Relaxed point defects in SrNaBO3 (P21/c)

Each is one defect in a periodic cell, named by the atoms that it adds and removes. Nearby atoms may have rearranged, and its site needn't be the most stable one. Unless it was free, the lattice is the bulk crystal's, which may come from another functional.

One interstitial H atom (B16HNa16O48Sr16, charge +1), loosely relaxed in r2SCAN:
97
Lattice="1.1169 -9.2406 -5.9296 -1.1169 -9.2406 5.9296 -9.5219 0 -5.9287" pbc="T T T"
O -7.387 -8.701 -10.697
B -7.376 -10.024 -10.301
O -8.463 -10.614 -9.705
Na -7.639 -7.008 -9.072
O -4.149 -7.879 -8.062
O -7.929 -14.435 -7.773
O -7.974 -5.2 -7.755
O -6.751 -12.393 -7.613
B -5.237 -8.485 -7.457
B -7.903 -13.12 -7.35
B -7.912 -3.888 -7.349
Sr -7.923 -10.039 -7.21
Sr -2.575 -10.029 -7.212
O -6.392 -7.78 -7.189
O -5.19 -9.814 -7.09
O -8.995 -12.534 -6.747
O -8.991 -3.27 -6.744
Na -2.854 -6.859 -6.153
Na -8.185 -16.106 -6.098
Na -8.189 -6.869 -6.128
Na -5.518 -11.614 -5.728
O -4.88 -15.228 -5.3
O -4.708 -5.962 -5.143
O -3.199 -8.677 -4.836
O -7.32 -10.726 -4.667
O -8.495 -8.673 -4.739
O -1.986 -10.692 -4.628
Sr -5.791 -8.465 -4.622
Sr -0.476 -8.447 -4.635
B -5.799 -5.373 -4.55
O -7.34 -1.512 -4.641
B -5.891 -14.574 -4.515
B -8.462 -10.003 -4.368
B -3.149 -9.979 -4.389
Sr -8.544 -13.052 -4.255
O -6.948 -6.088 -4.257
O -1.639 -6.094 -4.263
Sr -8.522 -3.842 -4.282
Sr -3.147 -3.828 -4.27
O -6.997 -15.289 -4.204
Sr -3.09 -12.991 -4.235
O -5.672 -13.315 -4.09
O -5.756 -4.057 -4.119
O -9.554 -10.604 -3.771
O -4.237 -10.581 -3.784
Na -3.41 -16.275 -3.153
Na -8.742 -6.984 -3.179
Na -3.416 -7.001 -3.197
Na -6.101 -11.472 -2.777
Na -6.092 -2.241 -2.762
Na -0.753 -11.474 -2.736
O -5.245 -7.912 -2.16
O 0.049 -7.915 -2.153
O -3.749 -14.42 -1.862
O -3.743 -5.167 -1.875
Sr -6.308 -5.234 -1.843
Sr -1.023 -14.649 -1.67
O -7.869 -12.424 -1.698
O -2.553 -12.389 -1.69
Sr -1.031 -5.423 -1.682
O -2.541 -3.142 -1.662
Sr -6.346 -14.655 -1.65
B -1.04 -8.502 -1.543
B -3.707 -13.109 -1.433
B -6.287 -8.434 -1.441
B -3.69 -3.862 -1.423
O -2.165 -17.012 -1.319
Sr -9.076 -10.108 -1.289
Sr -3.709 -10.034 -1.303
O -2.2 -7.788 -1.306
O -6.44 -9.774 -1.191
O -0.991 -9.805 -1.088
O -7.23 -7.556 -0.872
O -4.793 -12.509 -0.823
O -4.79 -3.284 -0.811
Na -3.955 -6.853 -0.256
H -6.508 -6.71 0.037
Na -6.655 -11.659 0.163
Na -1.341 -11.624 0.2
Na -1.333 -2.382 0.209
O -0.51 -15.199 0.812
O -0.535 -5.979 0.822
O -4.41 -8.672 1.069
O -3.121 -10.652 1.291
Sr -1.576 -8.461 1.294
B -1.609 -14.612 1.408
B -1.633 -5.381 1.409
B -4.297 -9.971 1.531
Sr -6.985 -8.661 1.46
O -2.801 -6.086 1.642
O -1.579 -13.293 1.824
O -1.583 -4.069 1.843
O -5.367 -10.593 2.156
Na -1.901 -11.47 3.158
O -1.011 -7.913 3.806
B -2.125 -8.495 4.388
O -2.103 -9.805 4.821

One interstitial H atom (B16HNa16O48Sr16, charge -1), relaxed in r2SCAN:
97
Lattice="1.1169 -9.2406 -5.9296 -1.1169 -9.2406 5.9296 -9.5219 0 -5.9287" pbc="T T T"
O -7.411 -8.678 -10.727
B -7.359 -9.993 -10.309
O -8.443 -10.592 -9.7
Na -7.632 -6.997 -9.066
O -4.168 -7.925 -8.108
O -7.974 -14.431 -7.761
O -7.947 -5.194 -7.706
O -6.779 -12.397 -7.633
B -5.252 -8.501 -7.483
B -7.925 -13.117 -7.345
B -7.912 -3.872 -7.326
Sr -7.944 -10.043 -7.203
Sr -2.617 -10.023 -7.216
O -6.397 -7.781 -7.202
O -5.218 -9.816 -7.06
O -9.003 -12.521 -6.722
O -8.991 -3.265 -6.709
Na -8.223 -16.096 -6.137
Na -8.179 -6.859 -6.119
Na -2.807 -6.741 -6.122
Na -5.546 -11.621 -5.745
O -4.761 -15.231 -5.156
O -4.724 -5.968 -5.112
O -8.528 -8.676 -4.798
O -3.205 -8.643 -4.842
B -5.845 -14.624 -4.552
O -7.33 -10.7 -4.645
O -2.01 -10.669 -4.644
Sr -5.793 -8.445 -4.643
Sr -0.489 -8.441 -4.623
O -7.318 -1.459 -4.647
B -5.815 -5.375 -4.509
B -8.483 -9.989 -4.374
B -3.17 -9.956 -4.409
Sr -8.492 -3.839 -4.25
Sr -3.158 -3.842 -4.28
O -6.978 -15.351 -4.234
O -5.836 -13.29 -4.204
Sr -8.499 -13.067 -4.247
Sr -3.224 -13.068 -4.174
O -6.965 -6.094 -4.235
O -1.587 -6.148 -4.09
O -5.78 -4.061 -4.092
O -9.566 -10.581 -3.755
O -4.277 -10.541 -3.828
Na -3.435 -16.263 -3.193
Na -8.77 -7.005 -3.168
Na -3.426 -7.026 -3.147
Na -6.072 -11.502 -2.768
Na -0.784 -11.469 -2.777
Na -6.097 -2.242 -2.764
O -5.298 -7.891 -2.161
O -3.832 -14.407 -2.069
O 0.062 -7.947 -2.12
O -2.585 -12.352 -1.84
O -3.766 -5.189 -1.819
Sr -6.292 -14.62 -1.683
Sr -1.11 -14.611 -1.663
O -7.888 -12.389 -1.701
Sr -6.355 -5.408 -1.674
B -6.379 -8.496 -1.554
Sr -1.045 -5.409 -1.648
O -2.563 -3.159 -1.635
B -1.042 -8.521 -1.519
B -3.726 -3.871 -1.403
O -2.209 -17.012 -1.28
B -3.603 -13.22 -1.26
Sr -3.73 -10.145 -1.309
Sr -9.051 -10.038 -1.296
O -7.542 -7.791 -1.288
O -2.191 -7.794 -1.27
O -6.33 -9.81 -1.135
O -1.01 -9.832 -1.086
O -4.802 -12.532 -0.801
O -4.827 -3.268 -0.834
H -2.965 -13.736 -0.156
Na -3.988 -6.875 -0.211
Na -1.41 -11.739 0.174
Na -6.644 -11.645 0.191
Na -1.348 -2.377 0.223
O -0.538 -15.187 0.803
O -0.502 -5.973 0.834
O -4.319 -8.689 1.126
O -3.11 -10.713 1.309
Sr -1.607 -8.476 1.288
Sr -6.913 -8.449 1.285
B -1.603 -5.378 1.42
B -1.599 -14.627 1.496
B -4.271 -10 1.553
O -2.756 -6.1 1.657
O -1.56 -4.063 1.836
O -1.515 -13.343 2.006
O -5.36 -10.593 2.159
Na -1.901 -11.484 3.193
O -1.087 -7.906 3.776
B -2.174 -8.49 4.39
O -2.132 -9.803 4.818

One interstitial H atom (B16HNa16O48Sr16, atomic moments summing to 0.7 μB), loosely relaxed in r2SCAN:
97
Lattice="1.1169 -9.2406 -5.9296 -1.1169 -9.2406 5.9296 -9.5219 0 -5.9287" pbc="T T T"
O -7.408 -8.681 -10.732
B -7.361 -9.994 -10.307
O -8.447 -10.589 -9.698
Na -7.636 -7.015 -9.092
O -4.17 -7.904 -8.085
O -7.959 -14.434 -7.766
O -7.96 -5.193 -7.754
O -6.769 -12.4 -7.602
B -5.256 -8.498 -7.476
B -7.92 -13.119 -7.342
B -7.921 -3.877 -7.338
Sr -7.937 -10.04 -7.21
Sr -2.618 -10.032 -7.207
O -6.412 -7.784 -7.214
O -5.211 -9.811 -7.05
O -9.013 -12.531 -6.738
O -9.006 -3.281 -6.728
Na -8.186 -16.098 -6.121
Na -8.191 -6.864 -6.129
Na -2.867 -6.841 -6.129
Na -5.545 -11.625 -5.724
O -4.735 -15.214 -5.121
O -4.727 -5.962 -5.118
O -8.525 -8.682 -4.8
O -3.207 -8.676 -4.812
O -7.326 -10.71 -4.639
O -2.006 -10.701 -4.635
Sr -5.801 -8.453 -4.638
Sr -0.484 -8.452 -4.638
O -7.322 -1.466 -4.641
B -5.82 -14.616 -4.512
B -5.816 -5.372 -4.509
B -8.48 -9.995 -4.375
B -3.162 -9.987 -4.379
Sr -8.497 -13.067 -4.257
O -6.972 -15.333 -4.239
Sr -3.181 -13.074 -4.237
O -6.968 -6.092 -4.249
O -1.632 -6.11 -4.205
Sr -8.492 -3.835 -4.248
Sr -3.198 -3.821 -4.217
O -5.783 -13.299 -4.1
O -5.777 -4.059 -4.081
O -9.567 -10.588 -3.765
O -4.253 -10.577 -3.772
Na -3.43 -16.271 -3.186
Na -8.744 -7.016 -3.163
Na -3.431 -7.013 -3.162
Na -6.098 -11.483 -2.755
Na -0.775 -11.473 -2.766
Na -6.103 -2.241 -2.753
O -5.288 -7.902 -2.151
O 0.037 -7.914 -2.151
O -3.803 -14.42 -1.945
O -3.766 -5.185 -1.836
Sr -6.369 -14.662 -1.665
Sr -1.008 -14.675 -1.703
O -7.885 -12.402 -1.679
O -2.579 -12.365 -1.745
Sr -6.36 -5.416 -1.674
Sr -1.041 -5.415 -1.67
O -2.566 -3.159 -1.654
B -6.376 -8.498 -1.544
B -1.053 -8.505 -1.542
B -3.701 -13.133 -1.377
B -3.72 -3.876 -1.396
O -2.212 -17.015 -1.29
Sr -9.054 -10.036 -1.288
Sr -3.739 -10.031 -1.288
O -7.53 -7.783 -1.279
O -2.209 -7.789 -1.286
O -6.331 -9.812 -1.122
O -1.008 -9.815 -1.106
O -4.812 -12.525 -0.8
O -4.811 -3.283 -0.795
H -2.908 -13.754 -0.206
Na -3.987 -6.859 -0.207
Na -1.352 -11.66 0.208
Na -6.66 -11.632 0.203
Na -1.34 -2.383 0.215
O -0.529 -15.202 0.802
O -0.522 -5.969 0.805
O -4.324 -8.691 1.111
O -3.12 -10.715 1.297
Sr -6.919 -8.458 1.295
Sr -1.594 -8.462 1.289
B -1.606 -14.619 1.439
B -1.612 -5.375 1.409
B -4.276 -9.999 1.552
O -2.765 -6.094 1.668
O -1.564 -4.066 1.847
O -1.545 -13.318 1.907
O -5.362 -10.589 2.169
Na -1.898 -11.483 3.184
O -1.086 -7.898 3.774
B -2.174 -8.493 4.384
O -2.128 -9.803 4.814
